Relaxed structures: Ti8C5O3

One point defect at a time was put into Ti8C5O3: O vacancy; Ti vacancy (next to 4 C and 2 O). The perfect cell has 32 atoms. Its lattice was held, and the atoms relaxed.

Ti8C5O3 (R-3m), relaxed in r2SCAN:
{"group": "R-3m", "cell": {"a": 6.073, "c": 15.02}, "sites": [["C", "3a", 0, 0, 0], ["C", "3b", 0, 0, 0.5], ["C", "9d", 0, 0.5, 0.5], ["O", "9e", 0, 0.5, 0], ["Ti", "6c", 0, 0, 0.2426], ["Ti", "18h", 0.0078, 0.5039, 0.7537]]}

Ti8C5O3 (R-3m), relaxed in PBEsol:
{"group": "R-3m", "cell": {"a": 6.03, "c": 14.897}, "sites": [["C", "3a", 0, 0, 0], ["C", "3b", 0, 0, 0.5], ["C", "9d", 0, 0.5, 0.5], ["O", "9e", 0, 0.5, 0], ["Ti", "6c", 0, 0, 0.2431], ["Ti", "18h", 0.007, 0.5035, 0.7533]]}

A neutral O vacancy in Ti8C5O3 (R-3m), 32-atom cell, relaxed in r2SCAN:
{"group": "C2/m", "cell": {"a": 10.518, "b": 6.073, "c": 10.609, "beta": 109.3}, "sites": [["C", "2a", 0, 0, 0], ["C", "2d", 0, 0.5, 0.5], ["C", "4i", 0.2497, 0, 0.2509], ["C", "4i", 0.2497, 0.5, 0.2508], ["C", "8j", 0.0001, 0.2495, 0.7493], ["O", "2b", 0, 0.5, 0], ["O", "4e", 0.25, 0.25, 0], ["O", "4f", 0.25, 0.25, 0.5], ["Ti", "4i", 0.1179, 0.5, 0.3702], ["Ti", "4i", 0.1187, 0, 0.8666], ["Ti", "4i", 0.1213, 0.5, 0.8636], ["Ti", "4i", 0.1247, 0, 0.3663], ["Ti", "8j", 0.1246, 0.2456, 0.1304], ["Ti", "8j", 0.1281, 0.2577, 0.6297]]}

A neutral O vacancy in Ti8C5O3 (R-3m), 32-atom cell, relaxed in PBEsol:
{"group": "C2/m", "cell": {"a": 10.444, "b": 6.03, "c": 10.524, "beta": 109.32}, "sites": [["C", "2a", 0, 0, 0], ["C", "2d", 0, 0.5, 0.5], ["C", "4i", 0.2497, 0, 0.2507], ["C", "4i", 0.2499, 0.5, 0.2508], ["C", "8j", 0.0001, 0.2493, 0.7491], ["O", "2b", 0, 0.5, 0], ["O", "4e", 0.25, 0.25, 0], ["O", "4f", 0.25, 0.25, 0.5], ["Ti", "4i", 0.1187, 0.5, 0.3708], ["Ti", "4i", 0.1194, 0, 0.8673], ["Ti", "4i", 0.1215, 0.5, 0.8645], ["Ti", "4i", 0.1252, 0, 0.3668], ["Ti", "8j", 0.1245, 0.2462, 0.1297], ["Ti", "8j", 0.1282, 0.2574, 0.6294]]}

A neutral Ti vacancy (next to 4 C and 2 O) in Ti8C5O3 (R-3m), 32-atom cell, relaxed in r2SCAN:
31
Lattice="-3.0363 5.2591 0 3.0363 5.2591 0 0 -3.5061 -10.0131" pbc="T T T"
O -1.508 -0.878 -10.002
C -3.026 1.747 -9.999
O 0.006 1.744 -10.002
Ti 0 -1.791 -8.702
Ti -1.544 0.891 -8.701
Ti 1.551 0.896 -8.702
Ti 0.002 3.505 -8.646
C -0.004 0.002 -7.522
C -1.524 2.618 -7.504
C 1.512 2.633 -7.496
C 0.007 5.27 -7.504
Ti -1.504 4.374 -6.304
Ti -0.041 7.036 -6.318
Ti 0.012 1.812 -6.248
Ti 1.474 4.343 -6.248
C -0.032 3.525 -5.058
O -2.968 3.567 -5.078
O -1.537 6.046 -5.078
O 1.516 6.137 -4.988
Ti 0.003 -0.002 -3.658
Ti -1.491 2.63 -3.705
Ti 0.013 5.235 -3.705
C -0.042 1.722 -2.475
C -1.513 4.38 -2.519
C 1.524 4.435 -2.475
C 0.049 6.984 -2.464
Ti 0.043 3.481 -1.42
Ti -1.55 6.151 -1.358
Ti -0.03 8.785 -1.358
Ti 1.526 6.131 -1.262
O 1.514 2.632 -0.02

A neutral Ti vacancy (next to 4 C and 2 O) in Ti8C5O3 (R-3m), 32-atom cell, relaxed in PBEsol:
31
Lattice="-3.0148 5.2219 0 3.0148 5.2219 0 0 -3.4812 -9.9311" pbc="T T T"
O -1.498 -0.871 -9.925
C -3.006 1.735 -9.923
O 0.006 1.733 -9.925
Ti 0 -1.774 -8.637
Ti -1.53 0.884 -8.637
Ti 1.537 0.888 -8.637
Ti 0.001 3.481 -8.585
C -0.003 0.002 -7.454
C -1.513 2.599 -7.441
C 1.502 2.614 -7.435
C 0.007 5.233 -7.441
Ti -1.492 4.343 -6.251
Ti -0.038 6.984 -6.257
Ti 0.01 1.79 -6.196
Ti 1.47 4.318 -6.196
O -2.952 3.533 -5.027
C -0.023 3.495 -5.004
O -1.521 6.012 -5.027
O 1.505 6.094 -4.948
Ti -1.486 2.612 -3.682
Ti 0.01 5.203 -3.682
Ti 0.003 -0.002 -3.637
C -0.032 1.716 -2.465
C -1.504 4.35 -2.496
C 1.513 4.392 -2.465
C 0.039 6.94 -2.455
Ti 0.039 3.459 -1.395
Ti -1.537 6.106 -1.334
Ti -0.027 8.722 -1.334
Ti 1.514 6.089 -1.248
O 1.503 2.614 -0.017
